Relaxed point defects in Tl4V2O7 (P-3m1)

Each is one defect in a periodic cell, named by the atoms that it adds and removes. Nearby atoms may have rearranged, and its site needn't be the most stable one. Unless it was free, the lattice is the bulk crystal's, which may come from another functional.

One O vacancy (O27Tl16V8, charge +2), loosely relaxed in r2SCAN:
51
Lattice="-5.9553 0 7.7339 -5.9553 0 -7.7339 0 -10.3148 0" pbc="T T T"
Tl -5.702 -7.025 -7.239
V -5.982 -10.269 -5.926
O -4.463 -5.925 -5.467
O -5.989 -8.634 -5.439
O -7.401 -0.728 -5.387
O -4.599 -0.763 -5.349
Tl -5.706 -3.294 -4.409
Tl -5.671 -7.061 -3.222
Tl -8.961 -1.798 -3.184
Tl -2.884 -1.624 -3.154
O -7.608 -4.363 -2.474
O -7.349 -9.562 -2.376
O -9.001 -6.787 -2.438
O -4.57 -9.496 -2.35
O -5.9 -1.65 -2.32
O -2.985 -6.775 -2.237
O -4.317 -4.36 -2.118
V -8.974 -5.184 -1.876
V -5.946 -0.032 -1.805
V -2.919 -5.18 -1.657
Tl -8.897 -8.628 -0.77
Tl -2.951 -8.678 -0.658
Tl -6.115 -3.474 -0.656
O -8.953 -5.18 -0.061
O -11.9 -10.266 0.002
O -5.946 -0.012 -0.002
O -2.723 -5.285 0.22
Tl -6.123 -6.864 0.586
Tl -3.018 -1.561 0.632
Tl -8.957 -1.633 0.681
V -8.997 -5.137 1.748
V -5.96 -10.272 1.801
V -3.023 -5.121 1.923
O -6.006 -8.638 2.28
O -7.611 -5.942 2.321
O -4.467 -5.811 2.273
O -9.025 -3.526 2.301
O -3.134 -3.525 2.283
O -7.362 -0.743 2.371
O -4.538 -0.696 2.379
Tl -8.803 -8.692 3.166
Tl -2.993 -8.782 3.279
Tl -6.109 -3.412 3.297
Tl -6.057 -6.897 4.469
O -4.418 -4.366 5.336
O -4.511 -9.597 5.351
O -7.32 -9.522 5.357
O -7.503 -4.402 5.473
O -5.993 -1.648 5.451
V -5.933 -0.022 5.93
Tl -5.873 -3.461 7.123

One O vacancy (O27Tl16V8), loosely relaxed in r2SCAN:
51
Lattice="-5.9553 0 7.7339 -5.9553 0 -7.7339 0 -10.3148 0" pbc="T T T"
Tl -6.279 -6.658 -6.919
V -5.972 -10.249 -5.921
O -6.06 -8.628 -5.409
O -4.424 -5.875 -5.433
O -4.521 -0.656 -5.4
O -7.313 -0.794 -5.326
Tl -5.872 -3.393 -4.502
Tl -2.988 -1.63 -3.258
Tl -5.838 -7.049 -3.208
Tl -8.887 -1.891 -3.221
O -4.647 -9.422 -2.354
O -3.08 -6.783 -2.415
O -7.519 -4.355 -2.365
O -4.371 -4.301 -2.449
O -8.94 -6.793 -2.316
O -5.979 -1.594 -2.302
O -7.411 -9.511 -2.198
V -3 -5.15 -1.931
V -8.912 -5.166 -1.824
V -5.984 -10.301 -1.747
Tl -2.991 -8.59 -0.686
Tl -5.931 -3.484 -0.686
Tl -9.083 -8.548 -0.587
O -3.037 -5.116 -0.132
O -0.085 -10.311 0.01
O -8.919 -5.121 -0.025
O -5.868 -0.018 0.052
Tl -5.931 -6.92 0.737
Tl -8.95 -1.653 0.657
Tl -2.903 -1.734 0.723
V -3.036 -5.129 1.652
V -8.946 -5.131 1.774
V -5.914 -0.053 1.845
O -7.576 -5.984 2.332
O -8.89 -3.509 2.296
O -5.902 -8.759 2.404
O -4.211 -6.114 2.379
O -2.65 -3.645 2.381
O -4.549 -0.908 2.391
O -7.337 -0.841 2.354
Tl -8.811 -8.548 3.194
Tl -6.043 -3.409 3.227
Tl -2.964 -8.717 3.348
Tl -5.841 -6.869 4.517
O -7.516 -4.402 5.287
O -4.346 -4.351 5.349
O -7.41 -9.547 5.367
O -4.615 -9.52 5.421
O -6.017 -1.64 5.418
V -6.01 -0.021 5.941
Tl -5.958 -3.509 7.019

One O vacancy (O27Tl16V8, charge -2), loosely relaxed in r2SCAN:
51
Lattice="-5.9553 0 7.7339 -5.9553 0 -7.7339 0 -10.3148 0" pbc="T T T"
Tl -6.378 -6.626 -6.928
V -5.963 -10.261 -5.956
O -4.513 -0.71 -5.464
O -6.055 -8.646 -5.397
O -4.451 -5.865 -5.398
O -7.319 -0.836 -5.423
Tl -5.865 -3.482 -4.423
Tl -8.842 -1.865 -3.26
Tl -2.988 -1.718 -3.276
Tl -5.801 -7.043 -3.215
O -3.189 -6.761 -2.461
O -4.63 -9.423 -2.377
O -8.995 -6.788 -2.347
O -7.517 -4.344 -2.332
O -6.023 -1.581 -2.337
O -7.407 -9.466 -2.184
O -4.378 -4.184 -2.245
V -2.985 -5.141 -1.886
V -5.977 -10.293 -1.766
V -8.923 -5.158 -1.822
Tl -2.985 -8.516 -0.715
Tl -9.118 -8.53 -0.59
Tl -5.995 -3.39 -0.592
O -2.949 -5.229 -0.109
O -0.043 -10.267 -0.027
O -8.942 -5.153 -0.024
O -5.828 -0.046 0.026
Tl -8.929 -1.734 0.608
Tl -5.899 -6.905 0.735
Tl -2.935 -1.866 0.681
V -3.091 -5.11 1.698
V -8.961 -5.153 1.778
V -5.893 -0.071 1.824
O -7.596 -6.044 2.307
O -8.859 -3.533 2.314
O -7.342 -0.842 2.302
O -5.823 -8.769 2.376
O -4.243 -6.14 2.434
O -2.629 -3.645 2.449
O -4.56 -0.999 2.362
Tl -8.791 -8.576 3.21
Tl -6.006 -3.439 3.247
Tl -2.921 -8.69 3.319
Tl -5.791 -6.913 4.562
O -7.523 -4.317 5.326
O -7.418 -9.498 5.35
O -4.63 -9.429 5.387
O -4.351 -4.289 5.39
O -5.999 -1.603 5.377
V -6.01 -10.3 5.911
Tl -5.979 -3.434 7.038

One O vacancy (O27Tl16V8, charge -1, atomic moments summing to 0.9 μB), loosely relaxed in r2SCAN:
51
Lattice="-5.9553 0 7.7339 -5.9553 0 -7.7339 0 -10.3148 0" pbc="T T T"
Tl -6.41 -6.597 -6.907
V -5.969 -10.268 -5.943
O -6.057 -8.65 -5.441
O -4.435 -5.859 -5.436
O -7.329 -0.797 -5.365
O -4.529 -0.689 -5.406
Tl -5.888 -3.484 -4.485
Tl -8.88 -1.891 -3.282
Tl -5.796 -7.016 -3.245
Tl -3.094 -1.655 -3.244
O -4.647 -9.451 -2.359
O -3.142 -6.795 -2.434
O -7.506 -4.373 -2.369
O -4.384 -4.261 -2.363
O -8.951 -6.8 -2.326
O -6.019 -1.593 -2.313
O -7.423 -9.49 -2.213
V -2.986 -5.163 -1.887
V -6.006 -10.297 -1.763
V -8.9 -5.175 -1.822
Tl -2.979 -8.553 -0.708
Tl -5.912 -3.48 -0.681
Tl -9.141 -8.54 -0.579
O -2.967 -5.198 -0.122
O -8.898 -5.129 -0.025
O -5.894 -0.026 0.035
O -0.063 -0.022 -0.015
Tl -8.955 -1.66 0.646
Tl -5.906 -6.886 0.74
Tl -2.91 -1.764 0.693
V -3.041 -5.125 1.712
V -8.949 -5.134 1.775
V -5.921 -0.054 1.827
O -7.596 -6.001 2.338
O -8.883 -3.509 2.295
O -7.333 -0.855 2.344
O -5.933 -8.758 2.378
O -4.254 -6.143 2.392
O -2.658 -3.579 2.363
O -4.544 -0.893 2.366
Tl -8.741 -8.523 3.221
Tl -6.097 -3.389 3.245
Tl -2.94 -8.691 3.31
Tl -5.764 -6.819 4.558
O -7.515 -4.364 5.305
O -7.428 -9.578 5.356
O -4.633 -9.5 5.388
O -4.332 -4.359 5.352
O -5.984 -1.646 5.397
V -6.012 -0.028 5.918
Tl -5.978 -3.533 7.016

One O vacancy (O27Tl16V8, charge +1, atomic moments summing to 0.7 μB), loosely relaxed in r2SCAN:
51
Lattice="-5.9553 0 7.7339 -5.9553 0 -7.7339 0 -10.3148 0" pbc="T T T"
Tl -5.835 -6.927 -7.12
V -5.97 -10.273 -5.917
O -6.009 -8.641 -5.41
O -4.443 -5.923 -5.396
O -4.565 -0.753 -5.381
O -7.349 -0.771 -5.346
Tl -5.813 -3.331 -4.427
Tl -5.764 -7.058 -3.218
Tl -8.966 -1.914 -3.198
Tl -3.012 -1.536 -3.201
O -3.061 -6.79 -2.396
O -7.392 -9.554 -2.29
O -4.616 -9.493 -2.348
O -8.997 -6.784 -2.342
O -7.551 -4.361 -2.35
O -4.332 -4.315 -2.332
O -5.944 -1.643 -2.306
V -2.953 -5.175 -1.863
V -8.943 -5.173 -1.807
V -5.978 -0.03 -1.773
Tl -8.956 -8.614 -0.685
Tl -2.993 -8.603 -0.683
Tl -5.969 -3.495 -0.661
O -0.054 -10.276 0.015
O -8.973 -5.179 0
O -2.863 -5.229 -0.04
O -5.918 -0.025 0.025
Tl -6.03 -6.887 0.647
Tl -8.948 -1.663 0.677
Tl -2.954 -1.633 0.673
V -3.089 -5.101 1.713
V -8.975 -5.145 1.799
V -5.939 -0.002 1.822
O -5.973 -8.693 2.332
O -7.595 -5.983 2.335
O -4.397 -5.959 2.32
O -2.911 -3.551 2.328
O -8.942 -3.529 2.323
O -7.337 -0.809 2.366
O -4.536 -0.78 2.388
Tl -8.706 -8.522 3.197
Tl -2.981 -8.814 3.318
Tl -6.134 -3.34 3.256
Tl -5.814 -6.804 4.484
O -7.488 -4.425 5.329
O -7.382 -9.528 5.376
O -4.582 -9.514 5.405
O -4.372 -4.342 5.384
O -5.985 -1.624 5.435
V -5.981 -0.002 5.943
Tl -5.968 -3.471 7.062

One O vacancy (O27Tl16V8, charge +2), loosely relaxed in HSE06:
51
Lattice="-5.9553 0 7.7339 -5.9553 0 -7.7339 0 -10.3148 0" pbc="T T T"
Tl -5.697 -7.026 -7.241
V -5.982 -10.263 -5.94
O -5.99 -8.641 -5.454
O -4.452 -5.927 -5.48
O -4.616 -0.756 -5.369
O -7.384 -0.725 -5.413
Tl -5.702 -3.281 -4.406
Tl -5.671 -7.055 -3.201
Tl -8.961 -1.784 -3.174
Tl -2.89 -1.631 -3.162
O -7.613 -4.378 -2.471
O -7.343 -9.564 -2.359
O -8.993 -6.771 -2.429
O -4.58 -9.504 -2.335
O -5.904 -1.631 -2.31
O -2.982 -6.767 -2.205
O -4.302 -4.361 -2.083
V -8.97 -5.182 -1.868
V -5.947 -0.026 -1.802
V -2.92 -5.187 -1.643
Tl -8.904 -8.628 -0.774
Tl -2.957 -8.681 -0.666
Tl -6.122 -3.465 -0.662
O -8.95 -5.182 -0.061
O -11.898 -10.267 -0.003
O -5.952 -0.013 -0.008
O -2.715 -5.291 0.233
Tl -6.146 -6.877 0.581
Tl -3.015 -1.546 0.63
Tl -8.955 -1.639 0.702
V -8.996 -5.144 1.74
V -5.958 -10.264 1.785
V -3.024 -5.124 1.916
O -5.999 -8.645 2.257
O -7.622 -5.942 2.306
O -4.446 -5.808 2.271
O -9.02 -3.547 2.281
O -3.124 -3.549 2.278
O -7.341 -0.739 2.35
O -4.551 -0.693 2.351
Tl -8.809 -8.688 3.16
Tl -2.997 -8.791 3.274
Tl -6.12 -3.4 3.299
Tl -6.058 -6.905 4.487
O -4.401 -4.373 5.349
O -4.527 -9.598 5.364
O -7.31 -9.525 5.372
O -7.521 -4.408 5.497
O -5.992 -1.634 5.468
V -5.938 -0.02 5.935
Tl -5.867 -3.461 7.112

One O vacancy (O27Tl16V8, charge +1, atomic moments summing to 0.8 μB), loosely relaxed in HSE06:
51
Lattice="-5.9553 0 7.7339 -5.9553 0 -7.7339 0 -10.3148 0" pbc="T T T"
Tl -5.8 -6.941 -7.131
V -5.969 -10.264 -5.926
O -6.007 -8.644 -5.427
O -4.44 -5.916 -5.412
O -7.336 -0.758 -5.37
O -4.579 -0.743 -5.4
Tl -5.808 -3.326 -4.422
Tl -5.763 -7.053 -3.196
Tl -8.969 -1.901 -3.195
Tl -3.004 -1.546 -3.207
O -3.057 -6.78 -2.372
O -7.382 -9.555 -2.28
O -4.624 -9.499 -2.333
O -8.983 -6.77 -2.332
O -7.555 -4.374 -2.337
O -4.317 -4.318 -2.301
O -5.942 -1.623 -2.293
V -8.94 -5.171 -1.8
V -2.952 -5.181 -1.847
V -5.977 -0.022 -1.77
Tl -8.948 -8.613 -0.691
Tl -2.997 -8.608 -0.693
Tl -5.977 -3.481 -0.664
O -0.042 -10.274 0.014
O -8.97 -5.178 -0.004
O -2.852 -5.236 -0.032
O -5.928 -0.024 0.02
Tl -6.044 -6.894 0.659
Tl -8.942 -1.67 0.689
Tl -2.959 -1.627 0.685
V -3.111 -5.089 1.711
V -8.979 -5.15 1.786
V -5.944 -0.001 1.811
O -5.978 -8.707 2.313
O -7.613 -5.979 2.321
O -4.394 -5.964 2.315
O -2.909 -3.555 2.32
O -8.948 -3.548 2.301
O -7.325 -0.808 2.347
O -4.553 -0.775 2.368
Tl -8.721 -8.527 3.195
Tl -2.99 -8.821 3.312
Tl -6.134 -3.349 3.251
Tl -5.824 -6.812 4.485
O -7.502 -4.435 5.346
O -7.366 -9.531 5.393
O -4.592 -9.517 5.42
O -4.357 -4.351 5.396
O -5.982 -1.61 5.454
V -5.979 -0.001 5.951
Tl -5.962 -3.473 7.05

One O vacancy (O27Tl16V8), loosely relaxed in HSE06:
51
Lattice="-5.9553 0 7.7339 -5.9553 0 -7.7339 0 -10.3148 0" pbc="T T T"
Tl -6.248 -6.671 -6.95
V -5.97 -10.242 -5.929
O -6.059 -8.633 -5.426
O -4.417 -5.872 -5.441
O -4.534 -0.653 -5.422
O -7.297 -0.788 -5.349
Tl -5.883 -3.399 -4.508
Tl -2.994 -1.634 -3.259
Tl -5.843 -7.041 -3.193
Tl -8.891 -1.879 -3.224
O -3.072 -6.772 -2.394
O -4.354 -4.308 -2.433
O -4.655 -9.442 -2.336
O -8.936 -6.778 -2.299
O -7.529 -4.372 -2.349
O -5.979 -1.582 -2.287
O -7.4 -9.519 -2.193
V -2.999 -5.154 -1.916
V -8.917 -5.164 -1.813
V -5.987 -10.304 -1.742
Tl -2.998 -8.595 -0.697
Tl -5.929 -3.483 -0.694
Tl -9.07 -8.549 -0.6
O -3.028 -5.125 -0.127
O -0.079 -10.308 0.011
O -8.922 -5.129 -0.023
O -5.876 -0.017 0.05
Tl -5.922 -6.913 0.746
Tl -8.944 -1.664 0.667
Tl -2.907 -1.745 0.734
V -3.049 -5.12 1.652
V -8.95 -5.137 1.768
V -5.915 -0.048 1.837
O -7.593 -5.984 2.313
O -8.893 -3.529 2.278
O -7.325 -0.834 2.333
O -5.908 -8.767 2.383
O -4.21 -6.112 2.375
O -2.659 -3.647 2.375
O -4.559 -0.892 2.374
Tl -8.813 -8.543 3.203
Tl -6.039 -3.418 3.218
Tl -2.975 -8.712 3.334
Tl -5.833 -6.861 4.525
O -7.527 -4.411 5.308
O -7.395 -9.546 5.388
O -4.627 -9.519 5.44
O -4.338 -4.354 5.372
O -6.008 -1.623 5.436
V -6.01 -0.018 5.951
Tl -5.961 -3.502 7.014

One O vacancy (O27Tl16V8, charge -1, atomic moments summing to 1.1 μB), loosely relaxed in HSE06:
51
Lattice="-5.9553 0 7.7339 -5.9553 0 -7.7339 0 -10.3148 0" pbc="T T T"
Tl -6.391 -6.598 -6.91
V -5.955 -10.268 -5.954
O -6.028 -8.667 -5.45
O -4.404 -5.859 -5.438
O -7.305 -0.788 -5.39
O -4.529 -0.691 -5.427
Tl -5.934 -3.497 -4.537
Tl -5.833 -7.001 -3.262
Tl -8.888 -1.856 -3.286
Tl -3.107 -1.662 -3.246
O -3.105 -6.765 -2.399
O -7.51 -4.388 -2.364
O -4.369 -4.286 -2.361
O -4.65 -9.463 -2.336
O -8.941 -6.78 -2.308
O -6.011 -1.577 -2.296
O -7.403 -9.494 -2.21
V -2.999 -5.157 -1.858
V -6.004 -10.294 -1.753
V -8.897 -5.168 -1.813
Tl -2.982 -8.563 -0.7
Tl -5.912 -3.474 -0.69
Tl -9.137 -8.541 -0.577
O -2.986 -5.176 -0.12
O -8.894 -5.13 -0.028
O -5.91 -0.024 0.038
O -0.047 -0.027 -0.015
Tl -8.944 -1.665 0.641
Tl -5.889 -6.896 0.738
Tl -2.908 -1.756 0.685
V -8.939 -5.139 1.768
V -3.056 -5.111 1.768
V -5.931 -0.057 1.822
O -7.594 -5.995 2.32
O -8.872 -3.526 2.27
O -2.667 -3.524 2.338
O -7.33 -0.857 2.329
O -4.558 -0.881 2.349
O -5.952 -8.778 2.365
O -4.281 -6.171 2.382
Tl -8.757 -8.517 3.225
Tl -6.097 -3.408 3.237
Tl -2.938 -8.661 3.288
Tl -5.775 -6.837 4.576
O -7.539 -4.392 5.329
O -7.415 -9.589 5.38
O -4.646 -9.512 5.407
O -4.317 -4.362 5.365
O -5.981 -1.643 5.415
V -6.009 -0.038 5.928
Tl -5.98 -3.539 7.018

One O vacancy (O27Tl16V8, charge -2), loosely relaxed in HSE06:
51
Lattice="-5.9553 0 7.7339 -5.9553 0 -7.7339 0 -10.3148 0" pbc="T T T"
Tl -6.475 -6.561 -6.906
V -5.971 -10.291 -5.969
O -4.55 -0.728 -5.462
O -6.043 -8.698 -5.433
O -4.397 -5.848 -5.387
O -7.317 -0.835 -5.427
Tl -5.96 -3.52 -4.459
Tl -5.804 -6.973 -3.262
Tl -8.887 -1.784 -3.278
Tl -3.058 -1.789 -3.26
O -4.592 -9.46 -2.372
O -3.14 -6.786 -2.427
O -8.968 -6.796 -2.319
O -7.506 -4.412 -2.336
O -5.988 -1.551 -2.338
O -7.356 -9.462 -2.237
O -4.356 -4.244 -2.145
V -5.956 -10.276 -1.789
V -8.911 -5.178 -1.821
V -2.945 -5.184 -1.827
Tl -2.929 -8.524 -0.713
Tl -9.093 -8.559 -0.596
Tl -5.974 -3.418 -0.583
O -2.902 -5.252 -0.083
O -8.936 -5.162 -0.036
O -5.859 -0.018 0.003
O -0.05 -0.004 -0.041
Tl -8.898 -1.71 0.598
Tl -5.833 -6.815 0.732
Tl -2.968 -1.883 0.68
V -3.143 -5.044 1.743
V -8.946 -5.144 1.764
V -5.909 -0.044 1.792
O -5.881 -8.766 2.331
O -7.583 -5.985 2.297
O -8.866 -3.531 2.266
O -4.561 -0.9 2.341
O -7.331 -0.812 2.279
O -4.288 -6.074 2.472
O -2.719 -3.564 2.485
Tl -8.794 -8.574 3.22
Tl -6.017 -3.484 3.214
Tl -2.96 -8.57 3.27
Tl -5.846 -6.876 4.693
O -7.386 -9.574 5.336
O -4.618 -9.5 5.399
O -7.516 -4.325 5.352
O -4.323 -4.342 5.373
O -5.95 -1.631 5.408
V -5.992 -0.025 5.912
Tl -5.973 -3.508 7.025

One V vacancy (O28Tl16V7, charge -5), relaxed in r2SCAN:
51
Lattice="-5.9553 0 7.7339 -5.9553 0 -7.7339 0 -10.3148 0" pbc="T T T"
Tl -5.955 -6.952 -6.926
O -7.559 -5.775 -5.347
O -4.351 -5.776 -5.346
O -5.955 -8.231 -5.117
O -7.637 -0.948 -5.077
O -4.272 -0.949 -5.074
Tl -8.205 -8.946 -4.805
Tl -3.705 -8.946 -4.804
Tl -5.954 -2.59 -4.807
Tl -5.956 -6.602 -3.324
Tl -8.96 -1.708 -3.232
Tl -2.949 -1.709 -3.231
O -7.353 -9.525 -2.316
O -4.56 -9.523 -2.315
O -8.839 -6.774 -2.274
O -3.07 -6.775 -2.274
O -7.641 -4.256 -2.315
O -4.269 -4.257 -2.317
O -5.956 -1.631 -2.317
V -8.961 -5.166 -1.766
V -2.949 -5.166 -1.767
V -5.956 -0.013 -1.791
Tl -9.085 -8.692 -0.77
Tl -2.827 -8.691 -0.769
Tl -5.955 -3.462 -0.724
O -8.91 -5.149 0.028
O -3.001 -5.148 0.027
O -5.956 -0.051 -0.01
Tl -5.956 -6.927 0.663
Tl -2.728 -1.551 0.798
Tl -9.183 -1.549 0.8
V -8.857 -5.127 1.826
V -3.053 -5.127 1.826
V -5.955 -0.045 1.798
O -5.955 -8.721 2.276
O -7.495 -6.025 2.322
O -4.415 -6.025 2.321
O -8.66 -3.526 2.326
O -3.251 -3.526 2.325
O -7.313 -0.87 2.341
O -4.594 -0.869 2.339
Tl -5.954 -3.485 3.303
Tl -5.955 -7.24 4.375
O -7.359 -9.532 5.293
O -4.55 -9.531 5.287
O -5.954 -1.717 5.319
O -7.448 -4.475 5.434
O -4.462 -4.475 5.435
V -5.953 -0.065 5.865
Tl -5.955 -3.375 7.059
O -5.948 -0.047 7.538

One V vacancy (O28Tl16V7, charge -4, atomic moments summing to 0.8 μB), relaxed in r2SCAN:
51
Lattice="-5.9553 0 7.7339 -5.9553 0 -7.7339 0 -10.3148 0" pbc="T T T"
Tl -5.955 -6.87 -6.943
O -7.536 -5.786 -5.345
O -4.375 -5.786 -5.345
O -5.956 -8.264 -5.093
O -7.65 -0.936 -5.065
O -4.26 -0.936 -5.063
Tl -8.065 -9.038 -4.76
Tl -3.845 -9.037 -4.761
Tl -5.955 -2.63 -4.754
Tl -5.955 -6.47 -3.285
Tl -9.006 -1.759 -3.216
Tl -2.902 -1.757 -3.215
O -7.356 -9.542 -2.334
O -4.556 -9.54 -2.333
O -8.832 -6.777 -2.286
O -3.077 -6.777 -2.286
O -7.636 -4.26 -2.299
O -4.274 -4.26 -2.3
O -5.955 -1.632 -2.299
V -8.965 -5.172 -1.766
V -2.945 -5.172 -1.766
V -5.955 -0.016 -1.78
Tl -9.094 -8.695 -0.782
Tl -2.817 -8.694 -0.781
Tl -5.954 -3.457 -0.687
O -8.94 -5.162 0.03
O -2.97 -5.161 0.029
O -5.956 -0.033 -0.002
Tl -5.956 -6.91 0.656
Tl -9.156 -1.566 0.786
Tl -2.757 -1.567 0.786
V -8.879 -5.133 1.826
V -3.032 -5.134 1.826
V -5.955 -0.019 1.809
O -5.956 -8.692 2.279
O -7.518 -6.031 2.319
O -4.392 -6.032 2.319
O -8.689 -3.528 2.325
O -3.223 -3.528 2.324
O -7.321 -0.839 2.347
O -4.588 -0.837 2.346
Tl -5.956 -3.512 3.278
Tl -5.955 -7.199 4.373
O -4.538 -9.521 5.249
O -7.37 -9.522 5.254
O -5.953 -1.699 5.286
O -7.451 -4.474 5.423
O -4.459 -4.475 5.424
V -5.952 -0.043 5.825
Tl -5.955 -3.341 7.033
O -5.948 -0.023 7.5

One Tl vacancy (O28Tl15V8, charge -1), loosely relaxed in r2SCAN:
51
Lattice="-5.9553 0 7.7339 -5.9553 0 -7.7339 0 -10.3148 0" pbc="T T T"
Tl -5.952 -6.837 -7.055
V -5.953 -0.041 -5.956
O -5.953 -8.723 -5.46
O -7.556 -5.925 -5.426
O -4.35 -5.925 -5.424
O -7.363 -0.805 -5.4
O -4.543 -0.805 -5.4
Tl -5.954 -3.834 -4.432
Tl -8.855 -1.664 -3.301
Tl -3.058 -1.663 -3.3
O -7.558 -4.335 -2.381
O -4.355 -4.338 -2.379
O -7.371 -9.57 -2.331
O -4.536 -9.57 -2.327
O -8.978 -6.785 -2.32
O -2.924 -6.782 -2.319
O -5.953 -1.634 -2.281
V -8.933 -5.16 -1.821
V -2.975 -5.156 -1.823
V -5.954 -0.018 -1.774
Tl -8.933 -8.622 -0.693
Tl -2.971 -8.619 -0.694
Tl -5.957 -3.516 -0.704
O -8.878 -5.135 -0.019
O -3.025 -5.128 -0.021
O -5.957 -0.001 0.025
Tl -5.955 -6.901 0.649
Tl -8.902 -1.673 0.67
Tl -3.003 -1.672 0.669
V -5.953 -10.312 1.83
V -8.892 -5.13 1.778
V -3.013 -5.128 1.776
O -5.955 -8.69 2.333
O -7.516 -5.952 2.332
O -4.389 -5.952 2.329
O -8.889 -3.517 2.308
O -3.017 -3.517 2.309
O -7.341 -0.827 2.354
O -4.562 -0.822 2.351
Tl -9.305 -8.37 3.31
Tl -2.599 -8.371 3.307
Tl -5.958 -3.432 3.294
Tl -5.949 -7.059 4.44
O -7.342 -9.531 5.396
O -4.564 -9.531 5.397
O -4.383 -4.351 5.41
O -7.53 -4.339 5.404
O -5.951 -1.656 5.382
V -5.953 -0.041 5.916
Tl -5.956 -3.453 7.057
O -5.953 -0.072 7.718

One interstitial O atom (O29Tl16V8, charge -2), loosely relaxed in r2SCAN:
53
Lattice="-5.9553 0 7.7339 -5.9553 0 -7.7339 0 -10.3148 0" pbc="T T T"
Tl -5.82 -6.772 -7.277
O -5.781 -8.599 -5.812
O -4.628 -1.014 -5.727
O -7.427 -5.93 -5.523
O -4.329 -5.853 -5.469
V -5.808 -10.202 -5.202
O -7.395 -0.562 -5.164
Tl -5.905 -3.623 -4.51
O -5.241 -9.92 -3.571
Tl -5.891 -7.098 -3.458
Tl -3.113 -1.594 -3.353
Tl -8.825 -1.787 -3.277
O -7.487 -4.418 -2.461
O -9 -6.779 -2.357
O -4.356 -4.276 -2.402
O -3.077 -6.758 -2.349
O -6.213 -1.643 -2.162
O -7.273 -9.225 -2.144
V -8.888 -5.168 -1.851
V -2.992 -5.139 -1.856
V -5.96 -10.297 -1.785
O -4.448 -9.819 -1.15
Tl -5.949 -3.467 -0.651
Tl -9.001 -8.666 -0.608
Tl -2.558 -8.529 -0.515
O -0.225 -0.133 -0.277
O -2.987 -5.084 -0.052
O -8.799 -5.117 -0.048
O -6.638 -0.178 0.051
Tl -8.944 -1.751 0.512
Tl -5.869 -6.913 0.584
Tl -2.762 -1.553 0.657
V -6.153 -0.058 1.72
V -8.83 -5.138 1.753
V -2.901 -5.136 1.751
O -4.689 -0.873 2.064
O -6.017 -8.719 2.195
O -7.491 -6.034 2.303
O -4.266 -5.985 2.32
O -8.758 -3.543 2.308
O -2.861 -3.542 2.326
O -7.452 -0.828 2.527
Tl -5.969 -3.199 3.193
Tl -3.195 -8.676 3.329
Tl -8.653 -8.492 3.26
Tl -5.851 -6.628 4.419
O -7.344 -9.392 5.22
O -6.065 -1.68 5.202
O -7.513 -4.424 5.317
O -4.475 -9.609 5.388
O -4.323 -4.33 5.38
V -6.006 -0.037 5.793
Tl -5.979 -3.302 6.982

One interstitial V atom (O28Tl16V9, charge +5), relaxed in r2SCAN:
53
Lattice="-5.9553 0 7.7339 -5.9553 0 -7.7339 0 -10.3148 0" pbc="T T T"
Tl -6.054 -6.808 -7.19
V -6.09 -0.015 -6.095
O -4.647 -0.78 -5.576
O -6.038 -8.727 -5.459
O -4.494 -5.874 -5.481
O -7.439 -0.811 -5.483
O -7.511 -5.87 -5.363
Tl -3.82 -9.016 -4.578
Tl -6.093 -3.407 -4.572
Tl -6.124 -6.709 -3.266
Tl -3.073 -1.994 -3.244
Tl -8.785 -1.696 -3.175
O -2.448 -6.845 -2.617
O -7.388 -9.609 -2.392
O -4.58 -9.549 -2.383
O -4.253 -4.566 -2.386
O -8.851 -6.75 -2.292
O -7.441 -4.358 -2.281
O -5.971 -1.643 -2.186
V -2.822 -5.227 -1.844
V -5.987 -0.01 -1.764
V -8.793 -5.144 -1.663
Tl -8.84 -8.662 -0.562
Tl -3.044 -8.674 -0.638
Tl -5.806 -3.509 -0.612
O -0.259 -10.209 -0.158
O -2.928 -5.4 -0.075
O -6.035 -10.101 0.055
O -8.669 -5.255 0.135
Tl -5.889 -6.797 0.619
Tl -8.911 -1.898 0.592
Tl -3.125 -1.644 0.58
V -2.955 -5.152 1.743
V -6.113 -10.251 1.828
V -8.939 -5.281 1.903
O -2.977 -3.514 2.148
O -7.33 -0.989 2.261
O -4.362 -5.916 2.376
O -8.84 -3.703 2.426
O -4.675 -0.591 2.355
O -6.476 -8.627 2.595
O -7.708 -6.395 2.661
Tl -2.789 -8.726 3.237
Tl -5.783 -3.174 3.212
V -7.442 -7.738 3.856
Tl -5.118 -6.461 4.569
O -7.186 -9.085 5.046
O -6.047 -1.457 5.291
O -4.443 -9.597 5.452
O -7.557 -4.169 5.483
O -4.282 -4.381 5.552
V -5.951 -10.191 5.808
Tl -5.956 -3.259 7.129

One interstitial V atom (O28Tl16V9, charge +4, atomic moments summing to 0.9 μB), loosely relaxed in r2SCAN:
53
Lattice="-5.9553 0 7.7339 -5.9553 0 -7.7339 0 -10.3148 0" pbc="T T T"
Tl -6.052 -6.796 -7.175
V -6.112 -0.024 -6.099
O -4.661 -0.781 -5.591
O -6.045 -8.733 -5.476
O -4.496 -5.877 -5.478
O -7.462 -0.81 -5.473
O -7.502 -5.86 -5.369
Tl -3.79 -9.022 -4.601
Tl -6.081 -3.407 -4.587
Tl -6.099 -6.701 -3.254
Tl -3.051 -1.995 -3.221
Tl -8.795 -1.694 -3.158
O -2.509 -6.824 -2.6
O -7.395 -9.619 -2.383
O -4.592 -9.554 -2.374
O -4.259 -4.54 -2.389
O -8.844 -6.741 -2.277
O -7.417 -4.358 -2.286
O -10.222 -4.377 -2.168
O -5.977 -1.65 -2.185
V -2.822 -5.217 -1.855
V -5.986 -0.015 -1.756
V -8.772 -5.134 -1.657
Tl -3.014 -8.653 -0.699
Tl -8.844 -8.671 -0.578
Tl -5.785 -3.521 -0.608
O -0.27 -10.224 -0.155
O -2.915 -5.373 -0.08
O -6.039 -10.121 0.061
O -8.661 -5.243 0.133
Tl -8.912 -1.905 0.602
Tl -3.143 -1.628 0.577
Tl -5.923 -6.821 0.68
V -2.952 -5.144 1.735
V -6.114 -10.264 1.837
V -8.938 -5.268 1.907
O -2.971 -3.506 2.148
O -7.335 -1.005 2.271
O -4.35 -5.91 2.361
O -8.85 -3.675 2.421
O -4.669 -0.62 2.361
O -6.423 -8.654 2.578
O -7.69 -6.311 2.643
Tl -2.809 -8.727 3.228
Tl -5.8 -3.172 3.189
V -7.444 -7.739 3.856
Tl -5.152 -6.452 4.591
O -7.204 -9.17 5.067
O -6.042 -1.486 5.295
O -4.441 -9.597 5.449
O -7.548 -4.161 5.463
V -5.953 -10.206 5.805
Tl -5.96 -3.255 7.117
